Relaxed structures: In0.125Al0.125Ga0.75As/In0.0625Ga0.9375As on GaAs(001)

Each layer is strained to the substrate's lattice, and an alloy is one quasirandom cell.

A superlattice of the two layers (Al3As48Ga39In6), relaxed in r2SCAN:
96
Lattice="7.9917 0 0 0 7.9917 0 0 0 34.3931" pbc="T T T"
Al 0.024 0.022 0.701
Ga 3.972 0.019 0.733
In 0.025 3.978 0.708
Ga 3.967 3.975 0.773
As 6.004 0.1 2.083
As 1.989 0.001 2.188
As 5.914 3.899 2.189
As 2.071 3.998 2.29
Ga 5.981 1.975 3.643
In 5.987 6.022 3.632
Ga 2.01 1.979 3.654
Ga 2.014 6.016 3.66
As 3.997 1.98 5.079
As 7.99 1.993 5.06
As 0.087 5.997 5.141
As 3.916 6.004 5.159
Ga 0.014 0.016 6.513
Ga 3.984 0.015 6.516
Ga 0.013 3.977 6.511
Ga 3.984 3.975 6.513
As 2.008 0.014 7.921
As 1.999 3.984 7.943
As 5.994 3.997 7.924
As 5.985 7.989 7.902
Ga 2.008 1.986 9.331
Ga 5.981 1.984 9.326
Ga 2.012 6.01 9.333
Al 5.984 6.008 9.332
As 0.011 1.909 10.695
As 0 6.091 10.713
As 3.981 1.989 10.754
As 3.998 6.002 10.775
Al 0.024 0.017 12.208
Ga 3.98 0.014 12.205
In 0.024 3.988 12.218
Ga 3.975 3.982 12.163
As 5.996 0.095 13.581
As 5.873 3.911 13.639
As 2.006 0 13.673
As 2.123 4.001 13.726
Ga 2.043 1.997 15.112
Ga 5.946 1.997 15.106
Ga 2.055 5.998 15.124
In 5.955 6.007 15.119
As 7.989 2.087 16.448
As 0.102 5.901 16.546
As 3.994 1.976 16.597
As 3.91 6.017 16.693
In 0.016 0.025 18.006
Ga 0.021 3.969 18.002
Ga 3.98 3.975 18.031
Ga 3.974 0.023 18.075
As 6.003 3.99 19.423
As 5.918 0.002 19.52
As 1.993 3.967 19.462
As 2.069 0.019 19.562
Ga 2.007 2.015 20.931
Ga 5.984 2.016 20.886
Ga 2.006 5.969 20.886
Ga 5.984 5.972 20.877
As 4.007 2.011 22.32
As 7.981 2 22.305
As 3.998 5.978 22.302
As 7.989 5.989 22.288
Ga 3.999 3.998 23.713
Ga 7.987 3.998 23.711
Ga 3.999 7.987 23.713
Ga 7.988 7.987 23.712
As 2.007 3.996 25.105
As 5.983 3.998 25.109
As 1.997 7.99 25.13
As 5.994 7.989 25.134
Ga 2.009 2.014 26.528
Ga 5.981 2.014 26.528
Ga 2.009 5.977 26.528
Ga 5.981 5.977 26.528
As 7.99 2.085 27.903
As 7.989 5.905 27.898
As 3.996 2.006 27.963
As 3.998 5.984 27.958
Ga 3.998 3.999 29.395
Ga 7.987 3.999 29.402
Ga 3.998 7.988 29.357
In 7.985 7.988 29.414
As 2.004 4.008 30.815
As 5.986 3.998 30.833
As 2.117 7.98 30.869
As 5.87 7.989 30.889
Ga 2.039 2.003 32.217
Ga 5.946 2.003 32.266
Ga 2.04 5.99 32.266
Ga 5.948 5.989 32.274
As 0.021 1.906 33.565
As 0.002 6.087 33.609
As 3.965 2.02 33.709
As 3.99 5.97 33.751
